Relaxed structures from a DFT study of interstitial C at the Σ9 (221)[1-10] symmetric tilt grain boundary in CsCl-type NiAl

They can include metastable forms and reference structures, such as a clean host or a free molecule. Learned potentials proposed many of the starting structures, and made any amorphous part.

A periodic cell (Al84CNi84), relaxed in r2SCAN with the first 21 atoms held:
169
Lattice="6.075 6.075 0 -6.075 6.075 0 0 0 27.7289" pbc="T T T"
Al -4.05 4.291 0.31
Al 0 4.291 0.31
Al 4.05 4.291 0.31
Ni 0 2.107 1.282
Ni -4.05 6.519 1.345
Ni 0 6.519 1.345
Ni 4.05 6.519 1.345
Ni -2.025 8.182 1.282
Ni 2.025 8.182 1.282
Ni -2.025 4.365 26.165
Ni 2.025 4.366 26.165
Ni 0 10.44 26.165
Ni -4.05 5.968 26.339
Ni 0 5.968 26.339
Ni 4.05 5.968 26.339
Al -2.025 2.268 27.45
Al 2.025 2.268 27.45
Al 0 8.343 27.45
Al 0 0.327 27.491
Al -2.025 6.402 27.491
Al 2.025 6.402 27.491
Al -2.023 5.573 2.279
Al 2.027 5.572 2.278
Al 0.002 11.648 2.278
Al -2.023 2.728 2.744
Al 2.029 2.727 2.744
Ni -4.048 4.196 2.735
Ni 0.002 4.195 2.736
Ni 4.053 4.196 2.736
Al 0.003 8.802 2.744
Ni 0.005 1.576 3.654
Ni -2.018 7.649 3.656
Ni 2.03 7.648 3.655
Al -4.044 6.248 4.003
Al 0.005 6.245 4.005
Al 4.056 6.249 4.002
Ni -2.02 4.793 4.528
Ni 2.031 4.793 4.528
Ni 0.005 10.87 4.526
Al 0.008 3.505 5.033
Al -2.016 9.579 5.033
Al 2.032 9.579 5.031
Ni 2.034 2.149 5.432
Ni -2.019 2.15 5.435
Ni 0.007 8.222 5.434
Al 0.012 0.788 5.945
Al -2.014 6.858 5.949
Al 2.034 6.858 5.947
Ni -4.04 5.522 6.405
Ni 0.011 5.52 6.414
Ni 4.063 5.526 6.404
Al -2.012 4.166 6.911
Al 2.04 4.165 6.904
Al 0.013 10.24 6.902
Ni 0.016 2.816 7.39
Ni -2.007 8.883 7.393
Ni 2.035 8.884 7.387
Al -4.031 7.55 7.831
Al 0.017 7.545 7.834
Al 4.067 7.553 7.831
Ni 0.021 0.115 8.344
Ni 2.047 6.187 8.349
Ni -2.001 6.188 8.36
Al -4.03 4.835 8.778
Al 0.021 4.833 8.802
Al 4.074 4.838 8.775
Ni -2.003 3.522 9.306
Ni 2.055 3.53 9.287
Ni 0.024 9.59 9.286
Al 0.023 2.113 9.752
Al -2.002 8.175 9.778
Al 2.049 8.175 9.765
Ni -4.034 6.815 10.139
Ni 0.035 6.82 10.15
Ni 4.08 6.818 10.14
Al -2 5.565 10.871
Al 2.052 5.566 10.874
Al 0.023 11.625 10.865
Ni -4.022 4.081 11.078
Ni 0.031 4.08 11.141
Ni 4.078 4.104 11.077
Al -2.007 2.762 11.638
Al 2.055 2.785 11.597
Al 0.012 8.854 11.624
Ni 0.035 1.665 12.187
Ni 2.025 7.775 12.302
Ni -2.017 7.787 12.352
Ni -4.028 6.128 12.454
Ni 0.007 6.171 12.465
Ni 4.066 6.188 12.47
Al -1.993 5.684 13.609
Al 2.025 5.74 13.614
Al -1.967 9.921 13.562
Al 2.006 9.883 13.569
Al 0.018 11.838 13.616
Al -0.025 3.679 13.66
Al -3.834 7.774 14.086
Al -0.002 7.861 14.164
Al 3.911 7.862 14.183
Ni 0.01 10.053 15.132
C 0.86 2.551 15.238
Ni -2.082 3.97 15.164
Ni 2.096 4.009 15.189
Ni 0.01 5.632 15.176
Ni 4.08 5.665 15.217
Ni -4.061 5.608 15.258
Al -0.009 0.72 16.067
Al -1.996 6.565 16.126
Al 2.006 6.572 16.149
Ni -3.941 7.987 16.587
Ni -0.002 7.962 16.592
Ni 3.943 7.975 16.634
Al 1.978 9.439 16.635
Al -1.973 9.475 16.654
Al -0.106 3.393 16.78
Ni -2.09 4.53 17.525
Ni 0.002 10.705 17.483
Ni 2.008 4.535 17.567
Al -0.019 5.934 17.884
Al 4.039 5.948 17.882
Al -4.068 5.954 17.878
Ni -0.028 1.284 18.407
Ni -2.042 7.394 18.369
Ni 1.99 7.38 18.412
Al -2.049 2.586 18.92
Al 2.006 2.581 18.921
Al -0.02 8.71 18.868
Ni -0.014 3.94 19.304
Ni -2.047 10.037 19.295
Ni 2.01 10.031 19.305
Al -2.04 5.315 19.821
Al 2.003 5.311 19.839
Al -0.019 11.382 19.824
Ni -4.067 6.635 20.292
Ni 4.022 6.636 20.298
Ni -0.018 6.665 20.255
Al -0.014 1.919 20.786
Al -2.041 8.002 20.767
Al 2.007 8.003 20.784
Ni -0.014 9.349 21.25
Ni -2.031 3.276 21.267
Ni 2.011 3.273 21.279
Al -4.061 4.606 21.71
Al -0.011 4.618 21.704
Al 4.038 4.604 21.709
Ni -2.036 5.971 22.227
Ni 2.022 5.969 22.241
Ni -0.013 12.036 22.232
Al -0.009 7.32 22.645
Al -4.062 7.314 22.659
Al 4.044 7.318 22.661
Ni -0.008 2.558 23.173
Ni -2.036 8.627 23.168
Ni 2.02 8.629 23.173
Al -2.031 3.972 23.646
Al 2.018 3.969 23.65
Al -0.006 10.038 23.64
Ni -4.061 5.323 24.025
Ni -0.007 5.337 24.016
Ni 4.048 5.323 24.023
Al -0.006 0.507 24.75
Al -2.032 6.581 24.748
Al 2.022 6.582 24.752
Ni -4.057 8.047 24.964
Ni -0.008 8.043 24.958
Ni 4.045 8.049 24.963
Al -0.003 3.289 25.506
Al -2.027 9.357 25.508
Al 2.022 9.358 25.509

A periodic cell (Al84CNi84), relaxed in r2SCAN with the first 21 atoms held:
169
Lattice="6.075 6.075 0 -6.075 6.075 0 0 0 27.7289" pbc="T T T"
Al -4.05 4.291 0.31
Al 0 4.291 0.31
Al 4.05 4.291 0.31
Ni 0 2.107 1.282
Ni -4.05 6.519 1.345
Ni 0 6.519 1.345
Ni 4.05 6.519 1.345
Ni -2.025 8.182 1.282
Ni 2.025 8.182 1.282
Ni -2.025 4.365 26.165
Ni 2.025 4.366 26.165
Ni 0 10.44 26.165
Ni -4.05 5.968 26.339
Ni 0 5.968 26.339
Ni 4.05 5.968 26.339
Al -2.025 2.268 27.45
Al 2.025 2.268 27.45
Al 0 8.343 27.45
Al 0 0.327 27.491
Al -2.025 6.402 27.491
Al 2.025 6.402 27.491
Al -2.026 5.58 2.276
Al 2.025 5.58 2.277
Al 0 11.654 2.276
Al -2.024 2.737 2.738
Al 2.025 2.734 2.738
Ni -4.052 4.202 2.733
Ni 0 4.202 2.732
Ni 4.045 4.203 2.732
Al -0.002 8.812 2.738
Ni 0.002 1.584 3.651
Ni -2.029 7.658 3.651
Ni 2.024 7.665 3.653
Al -4.051 6.256 4.002
Al 0 6.26 3.992
Al 4.049 6.26 3.993
Ni -2.025 4.806 4.521
Ni 2.023 4.807 4.524
Ni -0.003 10.881 4.521
Al 0 3.515 5.025
Al -2.027 9.59 5.025
Al 2.024 9.599 5.03
Ni -2.03 2.165 5.422
Ni 2.024 2.16 5.433
Ni 0.002 8.24 5.422
Al -0.002 0.798 5.939
Al -2.025 6.873 5.94
Al 2.024 6.88 5.94
Ni -4.051 5.546 6.412
Ni 0.005 5.539 6.384
Ni 4.043 5.538 6.384
Al -2.028 4.188 6.894
Al 2.023 4.176 6.904
Al -0.001 10.262 6.894
Ni -0.007 2.822 7.378
Ni -2.024 8.897 7.377
Ni 2.022 8.919 7.394
Al -4.053 7.577 7.837
Al 0 7.566 7.818
Al 4.044 7.566 7.818
Ni 0.002 0.143 8.344
Ni -2.032 6.218 8.344
Ni 2.022 6.206 8.335
Al -0.009 4.856 8.744
Al 4.052 4.856 8.744
Al -4.053 4.884 8.795
Ni -2.048 3.539 9.265
Ni 2.021 3.557 9.328
Ni 0.018 9.614 9.265
Al -0.011 2.134 9.752
Al -2.022 8.21 9.752
Al 2.022 8.187 9.758
Ni -0.012 6.823 10.128
Ni 4.055 6.822 10.128
Ni -4.053 6.9 10.18
Al 2.021 5.594 10.838
Al -2.05 5.576 10.858
Al 0.018 11.651 10.858
Ni -0.055 4.137 11.027
Ni 4.1 4.137 11.027
Ni -4.053 4.094 11.082
Al -2.048 2.787 11.604
Al 0.016 8.863 11.605
Al 2.021 2.841 11.676
Ni -0.047 1.668 12.212
Ni -1.985 7.744 12.213
Ni 2.021 7.753 12.306
Ni 0.001 6.182 12.445
Ni 4.042 6.183 12.445
Ni -4.053 6.169 12.471
C 2.023 3.575 13.54
Al -0.061 3.837 13.493
Al -1.97 9.913 13.493
Al 2.022 5.689 13.612
Al -2.027 5.768 13.629
Al 2.022 9.869 13.576
Al -0.004 11.843 13.629
Al -4.053 7.772 14.222
Al -0.01 7.852 14.159
Al 4.052 7.852 14.158
Ni -2.002 3.959 15.14
Ni -0.029 10.035 15.14
Ni -4.053 5.595 15.232
Ni -0.037 5.635 15.204
Ni 4.081 5.636 15.204
Ni 2.023 4.023 15.346
Al -0.001 0.52 16.155
Al 2.023 6.531 16.158
Al -2.029 6.596 16.155
Ni -4.051 7.94 16.643
Ni 0.013 7.947 16.604
Ni 4.036 7.947 16.605
Al 2.023 9.407 16.608
Al -0.012 3.343 16.703
Al -2.017 9.419 16.703
Ni -2.037 4.51 17.523
Ni 0.01 10.585 17.524
Ni 2.023 4.502 17.643
Al -4.052 5.89 17.896
Al -0.006 5.901 17.892
Al 4.052 5.901 17.892
Ni 0 1.262 18.418
Ni -2.029 7.336 18.418
Ni 2.022 7.338 18.411
Al -2.025 2.564 18.903
Al -0.005 8.638 18.903
Al 2.023 2.547 18.952
Ni -0.002 3.919 19.338
Ni -2.025 9.994 19.337
Ni 2.024 9.982 19.311
Al -2.028 5.272 19.833
Al 0 11.347 19.833
Al 2.023 5.29 19.879
Ni -4.051 6.601 20.303
Ni -0.009 6.622 20.294
Ni 4.056 6.622 20.294
Al 0.002 1.893 20.797
Al -2.03 7.968 20.797
Al 2.023 7.971 20.788
Ni -2.02 3.246 21.266
Ni 2.023 3.248 21.305
Ni -0.008 9.32 21.267
Al -4.052 4.575 21.717
Al -0.004 4.588 21.726
Al 4.05 4.588 21.726
Ni -2.03 5.939 22.239
Ni 0.001 12.015 22.239
Ni 2.023 5.95 22.256
Al -4.052 7.286 22.674
Al -0.006 7.295 22.668
Al 4.052 7.295 22.668
Ni 0.002 2.534 23.183
Ni -2.03 8.609 23.183
Ni 2.023 8.606 23.178
Al -2.025 3.946 23.649
Al -0.002 10.021 23.649
Al 2.024 3.954 23.663
Ni -4.052 5.293 24.034
Ni -0.005 5.305 24.035
Ni 4.052 5.306 24.035
Al 0.002 0.493 24.751
Al -2.029 6.567 24.751
Al 2.024 6.571 24.755
Ni -4.052 8.038 24.971
Ni -0.005 8.036 24.969
Ni 4.05 8.036 24.969
Al -0.001 3.268 25.52
Al -2.025 9.343 25.52
Al 2.024 9.34 25.518

A periodic cell (Al84CNi84), relaxed in r2SCAN with the first 21 atoms held:
169
Lattice="6.075 6.075 0 -6.075 6.075 0 0 0 27.7289" pbc="T T T"
Al -4.05 4.291 0.31
Al 0 4.291 0.31
Al 4.05 4.291 0.31
Ni 0 2.107 1.282
Ni -4.05 6.519 1.345
Ni 0 6.519 1.345
Ni 4.05 6.519 1.345
Ni -2.025 8.182 1.282
Ni 2.025 8.182 1.282
Ni -2.025 4.365 26.165
Ni 2.025 4.366 26.165
Ni 0 10.44 26.165
Ni -4.05 5.968 26.339
Ni 0 5.968 26.339
Ni 4.05 5.968 26.339
Al -2.025 2.268 27.45
Al 2.025 2.268 27.45
Al 0 8.343 27.45
Al 0 0.327 27.491
Al -2.025 6.402 27.491
Al 2.025 6.402 27.491
Al -2.024 5.579 2.277
Al 2.025 5.587 2.278
Al 0.003 11.653 2.277
Al -2.022 2.736 2.74
Al 2.027 2.737 2.737
Ni -4.053 4.198 2.739
Ni 0.001 4.205 2.73
Ni 4.048 4.204 2.73
Al 0 8.808 2.741
Ni 0.012 1.582 3.651
Ni -2.027 7.657 3.651
Ni 2.028 7.668 3.663
Al -4.046 6.253 4.003
Al 0.002 6.261 4.001
Al 4.052 6.262 3.991
Ni -2.024 4.804 4.522
Ni 2.026 4.816 4.524
Ni 0.001 10.88 4.526
Al 0.004 3.522 5.019
Al -2.024 9.593 5.021
Al 2.026 9.595 5.045
Ni -2.016 2.165 5.421
Ni 2.027 2.162 5.425
Ni -0.001 8.241 5.435
Al 0.004 0.796 5.938
Al -2.022 6.869 5.941
Al 2.026 6.883 5.953
Ni -4.049 5.542 6.417
Ni 0.006 5.534 6.404
Ni 4.055 5.543 6.379
Al -2.032 4.183 6.898
Al 2.027 4.181 6.891
Al 0.003 10.262 6.909
Ni -0.018 2.82 7.356
Ni -2.024 8.897 7.364
Ni 2.014 8.918 7.429
Al -4.05 7.574 7.824
Al 0.004 7.566 7.831
Al 4.043 7.572 7.814
Ni 0.002 0.159 8.349
Ni -2.021 6.203 8.347
Ni 2.033 6.191 8.362
Al 4.066 4.853 8.741
Al -0.007 4.837 8.764
Al -4.051 4.896 8.809
Ni -2.047 3.549 9.28
Ni 2.029 3.537 9.262
Ni 0.021 9.621 9.306
Al -2.01 8.205 9.739
Al 0.001 2.155 9.759
Al 2.028 8.191 9.784
Ni -0.032 6.813 10.139
Ni 4.058 6.842 10.096
Ni -4.027 6.944 10.171
Al 1.945 5.606 10.828
Al -2.057 5.591 10.882
Al 0.077 11.709 10.86
Ni -1.818 10.184 11.037
Ni -4.035 4.105 11.106
Ni -0.084 4.129 11.076
Al -2.03 2.772 11.625
Al 0.052 8.809 11.631
Al 2.015 2.909 11.659
Ni 0.023 1.75 12.32
C 3.009 4.655 12.268
Ni -2.037 7.793 12.278
Ni 4.093 6.22 12.424
Ni 2.042 7.795 12.368
Ni -4.047 6.194 12.471
Ni -0.031 6.215 12.464
Al -0.075 3.811 13.603
Al 1.996 5.728 13.644
Al -2.039 5.778 13.645
Al 2.031 9.906 13.593
Al 0.009 11.857 13.653
Al -2.036 9.784 13.752
Al -4.108 7.87 14.192
Al 0.05 7.865 14.181
Al 4.016 7.864 14.192
Ni -2.042 3.985 15.174
Ni 1.983 3.98 15.241
Ni -4.06 5.644 15.228
Ni -0.008 5.639 15.193
Ni -0.016 10.052 15.151
Ni 4.067 5.629 15.285
Al -0.002 0.521 16.17
Al -2.031 6.572 16.165
Al 2.017 6.554 16.161
Ni -0.009 7.946 16.608
Ni -4.056 7.952 16.628
Ni 4.035 7.958 16.621
Al 2.004 9.42 16.621
Al -0.021 3.35 16.658
Al -2.039 9.421 16.679
Ni -2.052 4.495 17.546
Ni -0.013 10.583 17.531
Ni 2.014 4.503 17.59
Al -4.063 5.899 17.891
Al -0.015 5.896 17.886
Al 4.04 5.907 17.903
Ni -0.014 1.281 18.421
Ni -2.037 7.343 18.415
Ni 2.007 7.348 18.407
Al -2.041 2.563 18.922
Al 2.014 2.558 18.93
Al -0.016 8.641 18.908
Ni -0.015 3.92 19.327
Ni -2.037 9.997 19.331
Ni 2.005 9.992 19.314
Al -2.039 5.277 19.837
Al -0.012 11.357 19.833
Al 2.013 5.286 19.854
Ni -4.06 6.614 20.294
Ni -0.013 6.618 20.286
Ni 4.041 6.619 20.3
Al -0.009 1.898 20.796
Al -2.034 7.971 20.793
Al 2.014 7.973 20.789
Ni -2.031 3.25 21.279
Ni 2.017 3.249 21.286
Ni -0.009 9.326 21.269
Al -4.059 4.584 21.716
Al -0.009 4.589 21.721
Al 4.043 4.587 21.723
Ni -2.035 5.943 22.24
Ni 2.017 5.948 22.246
Ni -0.007 12.018 22.24
Al -4.057 7.292 22.668
Al -0.008 7.295 22.663
Al 4.044 7.295 22.669
Ni -0.004 2.536 23.181
Ni -2.032 8.609 23.179
Ni 2.019 8.611 23.177
Al -0.006 10.025 23.65
Al -2.03 3.952 23.652
Al 2.02 3.953 23.655
Ni -4.057 5.302 24.032
Ni -0.007 5.308 24.032
Ni 4.045 5.305 24.035
Al -0.003 0.495 24.751
Al -2.031 6.569 24.751
Al 2.021 6.571 24.752
Ni -4.056 8.039 24.968
Ni -0.005 8.037 24.967
Ni 4.046 8.038 24.968
Al -0.002 3.271 25.518
Al -2.027 9.344 25.518
Al 2.023 9.344 25.516

A periodic cell (Al84CNi84), relaxed in r2SCAN with the first 21 atoms held:
169
Lattice="6.075 6.075 0 -6.075 6.075 0 0 0 27.7289" pbc="T T T"
Al -4.05 4.291 0.31
Al 0 4.291 0.31
Al 4.05 4.291 0.31
Ni 0 2.107 1.282
Ni -4.05 6.519 1.345
Ni 0 6.519 1.345
Ni 4.05 6.519 1.345
Ni -2.025 8.182 1.282
Ni 2.025 8.182 1.282
Ni -2.025 4.365 26.165
Ni 2.025 4.366 26.165
Ni 0 10.44 26.165
Ni -4.05 5.968 26.339
Ni 0 5.968 26.339
Ni 4.05 5.968 26.339
Al -2.025 2.268 27.45
Al 2.025 2.268 27.45
Al 0 8.343 27.45
Al 0 0.327 27.491
Al -2.025 6.402 27.491
Al 2.025 6.402 27.491
Al -2.025 5.584 2.275
Al 2.024 5.584 2.275
Al 0 11.658 2.275
Al -2.026 2.741 2.734
Al 2.024 2.74 2.735
Ni -4.053 4.206 2.73
Ni -0.002 4.207 2.73
Ni 4.047 4.206 2.73
Al -0.002 8.815 2.736
Ni -0.002 1.592 3.649
Ni -2.027 7.666 3.65
Ni 2.023 7.668 3.65
Al -4.051 6.265 3.992
Al -0.001 6.266 3.993
Al 4.048 6.266 3.99
Ni -2.028 4.815 4.521
Ni 2.023 4.815 4.52
Ni -0.003 10.889 4.52
Al -0.001 3.528 5.022
Al -2.027 9.602 5.023
Al 2.022 9.602 5.024
Ni -2.027 2.174 5.418
Ni 2.024 2.172 5.418
Ni -0.003 8.248 5.42
Al -0.002 0.812 5.935
Al -2.027 6.885 5.937
Al 2.022 6.888 5.937
Ni -4.053 5.551 6.391
Ni -0.001 5.551 6.393
Ni 4.047 5.553 6.387
Al -2.029 4.197 6.891
Al 2.022 4.195 6.891
Al -0.005 10.271 6.892
Ni -0.005 2.842 7.374
Ni -2.028 8.914 7.375
Ni 2.018 8.92 7.378
Al -4.054 7.584 7.814
Al -0.004 7.583 7.816
Al 4.043 7.587 7.813
Ni -0.007 0.156 8.332
Ni -2.029 6.224 8.34
Ni 2.02 6.225 8.335
Al -4.059 4.878 8.764
Al -0.005 4.873 8.762
Al 4.045 4.875 8.755
Ni -2.036 3.568 9.271
Ni 2.02 3.562 9.272
Ni -0.007 9.638 9.275
Al -0.009 2.149 9.75
Al -2.03 8.218 9.751
Al 2.015 8.221 9.752
Ni -4.058 6.866 10.12
Ni -0.007 6.858 10.124
Ni 4.039 6.859 10.117
Al -0.01 11.689 10.846
Al -2.033 5.607 10.86
Al 2.021 5.609 10.855
Ni -4.062 4.145 11.068
Ni -0.007 4.147 11.065
Ni 4.048 4.142 11.051
Al -2.035 2.818 11.587
Al 2.018 2.823 11.597
Al -0.008 8.899 11.604
Ni -0.002 1.766 12.276
Ni -2.028 7.821 12.284
Ni 2.01 7.827 12.276
Ni -4.041 6.228 12.435
Ni -0.01 6.213 12.442
Ni 4.041 6.234 12.435
Al -2.067 9.92 13.488
Al 2.028 9.924 13.55
Al -0.006 3.85 13.556
Al -2.028 5.791 13.611
Al 2 5.786 13.594
Al 0.025 11.88 13.565
Al -0.003 7.884 14.147
Al 4.044 7.955 14.119
Al -4.037 7.91 14.151
Ni 4.051 5.728 15.006
Ni -0.014 10.072 15.135
Ni -2.037 4.022 15.151
Ni 2.002 4.007 15.154
Ni -4.052 5.683 15.169
Ni -0.008 5.662 15.188
Al -0.006 0.548 16.144
Al -2.033 6.567 16.146
Al 2.013 6.553 16.134
C -1.124 10.928 16.369
Al -0.043 3.364 16.602
Ni -0.002 7.948 16.606
Ni -4.107 7.953 16.597
Ni 4.035 7.952 16.583
Al 2.062 9.405 16.592
Al -2.147 9.271 16.817
Ni -2.035 4.527 17.544
Ni 1.925 4.483 17.569
Ni 0.142 10.514 17.62
Al -4.038 5.917 17.905
Al -0.021 5.903 17.892
Al 4.031 5.894 17.919
Ni 0.002 1.313 18.415
Ni -2.029 7.33 18.419
Ni 2.027 7.307 18.383
Al -2.034 2.554 18.889
Al 2.018 2.56 18.943
Al 0.001 8.579 18.954
Ni -0.027 3.923 19.346
Ni 2.016 9.972 19.314
Ni -2.026 9.977 19.383
Al -2.043 5.274 19.849
Al 2.02 5.258 19.852
Al 0.008 11.355 19.869
Ni -4.06 6.623 20.312
Ni 0.002 6.575 20.312
Ni 4.055 6.597 20.281
Al -0.012 1.891 20.798
Al 2.021 7.948 20.784
Al -2.028 7.952 20.809
Ni -2.045 3.236 21.241
Ni 2.015 3.233 21.31
Ni -0.007 9.305 21.296
Al -4.057 4.574 21.722
Al -0.013 4.567 21.735
Al 4.048 4.58 21.737
Ni 2.017 5.929 22.245
Ni -2.034 5.932 22.254
Ni 0.002 12.02 22.261
Al -4.05 7.282 22.682
Al -0.004 7.278 22.677
Al 4.044 7.291 22.659
Ni 0.004 2.524 23.189
Ni -2.026 8.603 23.191
Ni 2.018 8.601 23.177
Al -2.029 3.935 23.645
Al 2.024 3.948 23.665
Al -0.002 10.021 23.659
Ni -4.049 5.291 24.04
Ni -0.008 5.288 24.042
Ni 4.047 5.31 24.034
Al 0.002 0.49 24.758
Al -2.026 6.563 24.755
Al 2.019 6.565 24.752
Ni -4.046 8.036 24.976
Ni -0.005 8.036 24.973
Ni 4.048 8.03 24.964
Al -0.002 3.26 25.525
Al -2.025 9.345 25.523
Al 2.025 9.335 25.52

A periodic cell (Al84CNi84), relaxed in r2SCAN with the first 21 atoms held:
169
Lattice="6.075 6.075 0 -6.075 6.075 0 0 0 27.7289" pbc="T T T"
Al -4.05 4.291 0.31
Al 0 4.291 0.31
Al 4.05 4.291 0.31
Ni 0 2.107 1.282
Ni -4.05 6.519 1.345
Ni 0 6.519 1.345
Ni 4.05 6.519 1.345
Ni -2.025 8.182 1.282
Ni 2.025 8.182 1.282
Ni -2.025 4.365 26.165
Ni 2.025 4.366 26.165
Ni 0 10.44 26.165
Ni -4.05 5.968 26.339
Ni 0 5.968 26.339
Ni 4.05 5.968 26.339
Al -2.025 2.268 27.45
Al 2.025 2.268 27.45
Al 0 8.343 27.45
Al 0 0.327 27.491
Al -2.025 6.402 27.491
Al 2.025 6.402 27.491
Al -2.026 5.585 2.281
Al 2.025 5.602 2.283
Al 0.001 11.659 2.28
Al -2.024 2.741 2.737
Al 2.025 2.739 2.729
Ni -4.051 4.203 2.743
Ni 0.005 4.211 2.73
Ni 4.043 4.212 2.73
Al -0.003 8.816 2.737
Ni 0.002 1.59 3.652
Ni -2.029 7.665 3.652
Ni 2.024 7.689 3.671
Al -4.051 6.262 4.005
Al 0.002 6.274 3.997
Al 4.046 6.274 3.997
Ni -2.027 4.823 4.535
Ni 2.023 4.832 4.529
Ni 0 10.898 4.534
Al -0.004 3.53 5.013
Al -2.023 9.605 5.013
Al 2.024 9.619 5.056
Ni -2.03 2.184 5.429
Ni 2.024 2.182 5.402
Ni 0.002 8.258 5.429
Al -0.009 0.806 5.933
Al -2.019 6.881 5.933
Al 2.024 6.897 5.959
Ni 0.013 5.533 6.39
Ni 4.035 5.533 6.389
Ni -4.052 5.57 6.449
Al -2.03 4.199 6.925
Al 2.023 4.183 6.895
Al 0.001 10.274 6.926
Ni -0.011 2.829 7.339
Ni -2.019 8.904 7.339
Ni 2.022 8.942 7.433
Al -4.053 7.623 7.781
Al 0.013 7.578 7.817
Al 4.031 7.579 7.817
Ni -0.011 0.182 8.324
Ni -2.02 6.256 8.325
Ni 2.022 6.152 8.362
Al -0.03 4.844 8.767
Al 4.074 4.844 8.766
Al -4.053 4.914 8.817
Ni -2.063 3.552 9.331
Ni 2.022 3.575 9.316
Ni 0.033 9.625 9.332
Al -0.068 2.194 9.733
Al -1.963 8.269 9.732
Al 2.022 8.137 9.755
Ni -0.014 6.824 10.108
Ni 4.057 6.825 10.108
Ni -4.052 7.233 10.127
C -4.054 5.589 10.797
Al -1.956 5.605 10.867
Al 2.021 5.61 10.883
Al -0.078 11.681 10.867
Ni -0.045 4.121 11.115
Ni 4.088 4.12 11.115
Ni 2.021 9.952 11.23
Al -1.991 2.683 11.659
Al 2.02 3 11.736
Al -0.044 8.758 11.659
Ni 0.073 1.711 12.322
Ni -2.109 7.785 12.322
Ni 2.019 7.748 12.358
Ni -4.056 6.102 12.536
Ni -0.027 6.198 12.469
Ni 4.066 6.199 12.468
Al -0.027 3.799 13.617
Al 2.02 5.727 13.636
Al -2.01 9.873 13.618
Al -2.001 5.752 13.682
Al 2.019 9.805 13.702
Al -0.035 11.827 13.681
Al -0.008 7.835 14.215
Al 4.047 7.835 14.215
Al -4.055 7.87 14.198
Ni -2.035 3.951 15.177
Ni 2.02 3.97 15.169
Ni -4.055 5.641 15.212
Ni -0.006 5.616 15.247
Ni 4.046 5.616 15.248
Ni -0.001 10.027 15.177
Al -0.002 0.485 16.182
Al -2.032 6.559 16.183
Al 2.021 6.562 16.165
Al -0.005 3.331 16.638
Ni -4.053 7.943 16.625
Ni -0.005 7.935 16.633
Ni 4.048 7.936 16.634
Al -2.028 9.405 16.639
Al 2.021 9.408 16.66
Ni 2.022 4.48 17.542
Ni -2.025 4.481 17.55
Ni -0.006 10.556 17.55
Al -4.054 5.886 17.894
Al -0.003 5.883 17.896
Al 4.044 5.883 17.897
Ni -0.003 1.265 18.423
Ni -2.03 7.34 18.423
Ni 2.021 7.335 18.419
Al -2.03 2.551 18.927
Al 2.021 2.552 18.924
Al -0.003 8.627 18.927
Ni -0.003 3.907 19.327
Ni -2.028 9.982 19.327
Ni 2.022 9.984 19.326
Al -2.029 5.27 19.839
Al 2.022 5.269 19.836
Al -0.003 11.345 19.839
Ni -4.053 6.608 20.294
Ni -0.003 6.606 20.295
Ni 4.047 6.606 20.295
Al -0.003 1.888 20.798
Al -2.028 7.963 20.797
Al 2.022 7.962 20.796
Ni -2.03 3.241 21.282
Ni 2.022 3.242 21.28
Ni -0.002 9.316 21.283
Al -4.053 4.579 21.721
Al -0.004 4.578 21.721
Al 4.047 4.578 21.721
Ni -2.029 5.936 22.242
Ni 2.021 5.936 22.241
Ni -0.005 12.011 22.242
Al -4.053 7.286 22.669
Al -0.003 7.285 22.669
Al 4.047 7.286 22.669
Ni -0.003 2.529 23.181
Ni -2.028 8.604 23.181
Ni 2.022 8.603 23.181
Al -2.028 3.946 23.654
Al 2.023 3.945 23.653
Al -0.002 10.021 23.654
Ni -4.053 5.298 24.034
Ni -0.003 5.297 24.035
Ni 4.047 5.298 24.035
Al -0.002 0.491 24.751
Al -2.027 6.565 24.751
Al 2.023 6.565 24.751
Ni -4.053 8.035 24.97
Ni -0.003 8.035 24.969
Ni 4.046 8.035 24.969
Al -0.001 3.264 25.52
Al -2.026 9.34 25.52
Al 2.024 9.34 25.52
